Relaxed structures: P63mc GaN(11-20) on Cm AlGa3N4(010) [wurtzite (11-20)]

2 cells of GaN(11-20) on 1 of AlGa3N4(010), with [1-100] along [001]; the film is strained by −0.7% and −0.9% in the plane and +0.6% along its normal. The learned potential PET-MAD placed the film on the substrate, for up to three pairs of terminations. DFT then relaxed up to 6 Å on each side of the interface, with the rest of the substrate held and the rest of the film rigid, and the same atoms of each slab alone.

The interface (12 Al, 84 Ga and 96 N atoms), relaxed in r2SCAN+rVV10:
192
Lattice="5.4754 0 0 0.0009 10.2742 0 0 0 50.4" pbc="T T F"
N 0.877 0.645 6.918
N 2.756 3.216 7.026
N 0.904 5.853 6.96
N 2.712 8.364 6.974
Ga 1.083 2.449 7.182
Ga 2.538 5.029 7.167
Al 1.093 7.612 7.201
Ga 2.558 10.172 7.17
Ga 5.45 0.002 8.486
N 3.646 0.691 8.527
Al 3.665 2.589 8.519
N 5.436 3.203 8.537
Ga 5.462 5.155 8.487
N 3.65 5.781 8.528
Ga 3.67 7.72 8.498
N 0.036 8.324 8.551
Ga 2.737 0.014 10.144
N 0.9 0.633 10.107
Ga 0.919 2.582 10.144
N 2.783 3.173 10.125
Ga 2.731 5.136 10.138
N 0.909 5.814 10.112
Al 0.922 7.716 10.144
N 2.714 8.336 10.12
N 3.658 0.689 11.7
Al 3.653 2.587 11.7
N 5.441 3.205 11.7
Ga 0.01 5.158 11.7
N 3.652 5.774 11.7
Ga 3.652 7.718 11.7
N 0.042 8.312 11.7
Ga 0.001 10.273 11.7
Ga 2.747 0.021 13.281
N 0.914 0.637 13.281
Ga 0.914 2.581 13.281
N 2.779 3.175 13.281
Ga 2.738 5.136 13.281
N 0.921 5.827 13.281
Al 0.916 7.724 13.281
N 2.704 8.342 13.281
N 3.658 0.689 14.862
Al 3.653 2.587 14.862
N 5.441 3.205 14.862
Ga 0.01 5.158 14.862
N 3.652 5.774 14.862
Ga 3.652 7.718 14.862
N 0.042 8.312 14.862
Ga 0.001 10.273 14.862
Ga 2.747 0.021 16.443
N 0.914 0.637 16.443
Ga 0.914 2.581 16.443
N 2.779 3.175 16.443
Ga 2.738 5.136 16.443
N 0.921 5.827 16.443
Al 0.916 7.724 16.443
N 2.704 8.342 16.443
N 3.658 0.689 18.023
Al 3.653 2.587 18.023
N 5.441 3.205 18.023
Ga 0.01 5.158 18.023
N 3.652 5.774 18.023
Ga 3.652 7.718 18.023
N 0.042 8.312 18.023
Ga 0.001 10.273 18.023
Ga 2.746 0.021 19.601
N 0.915 0.639 19.6
Ga 0.915 2.581 19.599
N 2.774 3.179 19.598
Ga 2.738 5.137 19.601
N 0.923 5.824 19.6
Al 0.919 7.723 19.597
N 2.706 8.346 19.598
Ga 0 0.001 21.178
N 3.66 0.688 21.178
Al 3.655 2.588 21.173
N 5.442 3.209 21.174
Ga 0.009 5.158 21.178
N 3.653 5.778 21.178
Ga 3.654 7.72 21.174
N 0.037 8.317 21.167
N 2.775 3.182 22.745
Al 0.918 7.725 22.74
N 2.703 8.347 22.748
Ga 2.745 0.022 22.756
N 0.915 0.645 22.754
Ga 0.917 2.584 22.751
Ga 2.737 5.139 22.757
N 0.921 5.825 22.757
Ga 5.473 0.012 24.334
N 3.655 0.693 24.335
Al 3.654 2.588 24.319
N 5.44 3.203 24.327
Ga 0.006 5.151 24.331
N 3.653 5.781 24.335
Ga 3.655 7.721 24.322
N 0.022 8.337 24.285
Ga 2.747 0.024 25.915
N 0.913 0.641 25.92
Ga 0.916 2.584 25.906
N 2.763 3.194 25.87
Ga 2.746 5.141 25.919
N 0.918 5.777 25.919
Ga 0.918 7.722 25.902
N 2.751 8.356 25.912
Ga 0.007 0.014 27.511
N 3.652 0.645 27.51
Ga 3.654 2.585 27.492
N 0.013 3.212 27.502
Ga 0.008 5.152 27.51
N 3.651 5.777 27.508
Ga 3.654 7.72 27.504
N 0.011 8.347 27.498
Ga 2.745 0.016 29.101
N 0.914 0.643 29.102
Ga 0.917 2.583 29.097
N 2.749 3.211 29.09
Ga 2.744 5.152 29.101
N 0.914 5.781 29.101
Ga 0.918 7.721 29.096
N 2.749 8.349 29.098
Ga 0.006 0.016 30.694
N 3.651 0.644 30.693
Ga 3.654 2.585 30.689
N 0.011 3.212 30.69
Ga 0.007 5.153 30.694
N 3.652 5.781 30.693
Ga 3.655 7.721 30.692
N 0.011 8.349 30.69
Ga 2.745 0.018 32.286
N 0.912 0.642 32.286
Ga 0.915 2.586 32.286
N 2.75 3.212 32.286
Ga 2.746 5.155 32.286
N 0.912 5.779 32.286
Ga 0.916 7.723 32.286
N 2.751 8.349 32.286
Ga 0.008 0.018 33.887
N 3.65 0.642 33.887
Ga 3.653 2.586 33.887
N 0.012 3.212 33.886
Ga 0.008 5.155 33.887
N 3.65 5.779 33.887
Ga 3.654 7.723 33.887
N 0.013 8.349 33.886
Ga 2.745 0.018 35.488
N 0.912 0.642 35.488
Ga 0.915 2.586 35.487
N 2.75 3.212 35.487
Ga 2.746 5.155 35.488
N 0.912 5.779 35.488
Ga 0.916 7.723 35.487
N 2.751 8.349 35.487
Ga 0.008 0.018 37.089
N 3.65 0.642 37.089
Ga 3.653 2.586 37.088
N 0.012 3.212 37.088
Ga 0.008 5.155 37.089
N 3.65 5.779 37.089
Ga 3.654 7.723 37.088
N 0.013 8.349 37.088
Ga 2.745 0.018 38.69
N 0.912 0.642 38.69
Ga 0.915 2.586 38.689
N 2.75 3.212 38.689
Ga 2.746 5.155 38.69
N 0.912 5.779 38.69
Ga 0.916 7.723 38.689
N 2.751 8.349 38.689
Ga 0 0.01 40.265
N 3.64 0.634 40.292
Ga 3.662 2.579 40.265
N 0.022 3.203 40.293
Ga 0.001 5.147 40.265
N 3.641 5.772 40.292
Ga 3.662 7.716 40.265
N 0.022 8.341 40.293
Ga 2.726 0.015 41.926
N 0.91 0.646 41.886
Ga 0.935 2.584 41.927
N 2.752 3.214 41.886
Ga 2.727 5.152 41.926
N 0.91 5.783 41.886
Ga 0.936 7.721 41.927
N 2.753 8.351 41.886
Ga 3.842 2.458 43.264
Ga 5.296 5.027 43.263
Ga 3.842 7.595 43.264
Ga 5.296 10.164 43.263
N 3.625 0.654 43.495
N 0.036 3.223 43.495
N 3.626 5.791 43.495
N 0.036 8.36 43.495

The strained slab of P63mc GaN(11-20) alone (48 Ga and 48 N atoms), relaxed in r2SCAN+rVV10:
96
Lattice="5.4754 0 0 0.0009 10.2742 0 0 0 30.72" pbc="T T F"
N 0.894 0.661 6.558
N 2.768 3.23 6.558
N 0.894 5.798 6.558
N 2.768 8.367 6.558
Ga 1.094 2.468 6.773
Ga 2.568 5.037 6.773
Ga 1.095 7.606 6.773
Ga 2.568 10.174 6.773
Ga 5.468 0.024 8.122
Ga 3.669 2.592 8.122
Ga 5.468 5.161 8.122
Ga 3.67 7.729 8.122
N 3.651 0.655 8.163
N 0.01 3.223 8.163
N 3.652 5.792 8.163
N 0.011 8.36 8.163
Ga 2.739 0.019 9.78
N 0.903 0.644 9.761
Ga 0.923 2.587 9.78
N 2.758 3.213 9.761
Ga 2.739 5.156 9.78
N 0.904 5.782 9.761
Ga 0.923 7.724 9.78
N 2.758 8.351 9.761
Ga 0.007 0.023 11.357
N 3.651 0.65 11.363
Ga 3.653 2.592 11.357
N 0.01 3.219 11.362
Ga 0.008 5.16 11.357
N 3.652 5.787 11.363
Ga 3.654 7.729 11.357
N 0.01 8.356 11.362
Ga 2.745 0.024 12.956
N 0.912 0.648 12.956
Ga 0.915 2.592 12.955
N 2.75 3.217 12.955
Ga 2.745 5.161 12.956
N 0.912 5.785 12.956
Ga 0.916 7.729 12.955
N 2.75 8.354 12.955
Ga 0.007 0.024 14.557
N 3.649 0.648 14.557
Ga 3.653 2.592 14.556
N 0.012 3.217 14.556
Ga 0.008 5.161 14.557
N 3.65 5.785 14.557
Ga 3.653 7.729 14.556
N 0.013 8.354 14.556
Ga 2.745 0.024 16.158
N 0.912 0.648 16.158
Ga 0.915 2.592 16.157
N 2.75 3.217 16.157
Ga 2.745 5.161 16.158
N 0.912 5.785 16.158
Ga 0.916 7.729 16.157
N 2.75 8.354 16.157
Ga 0.007 0.024 17.759
N 3.649 0.648 17.759
Ga 3.653 2.592 17.758
N 0.012 3.217 17.758
Ga 0.008 5.161 17.759
N 3.65 5.785 17.759
Ga 3.653 7.729 17.758
N 0.013 8.354 17.758
Ga 2.745 0.024 19.359
N 0.912 0.648 19.359
Ga 0.915 2.592 19.359
N 2.75 3.217 19.358
Ga 2.745 5.161 19.359
N 0.912 5.785 19.359
Ga 0.916 7.729 19.359
N 2.75 8.354 19.358
Ga 0 0.016 20.935
Ga 3.661 2.585 20.934
Ga 0.001 5.153 20.935
Ga 3.662 7.722 20.934
N 3.64 0.64 20.962
N 0.021 3.209 20.962
N 3.64 5.777 20.962
N 0.022 8.346 20.962
Ga 2.726 0.021 22.595
N 0.91 0.652 22.556
Ga 0.935 2.59 22.597
N 2.752 3.22 22.556
Ga 2.726 5.158 22.595
N 0.91 5.789 22.556
Ga 0.936 7.727 22.597
N 2.752 8.357 22.556
Ga 3.842 2.463 23.933
Ga 5.296 5.033 23.933
Ga 3.842 7.601 23.933
Ga 5.296 10.17 23.933
N 3.625 0.659 24.164
N 0.036 3.228 24.165
N 3.625 5.797 24.164
N 0.036 8.366 24.165
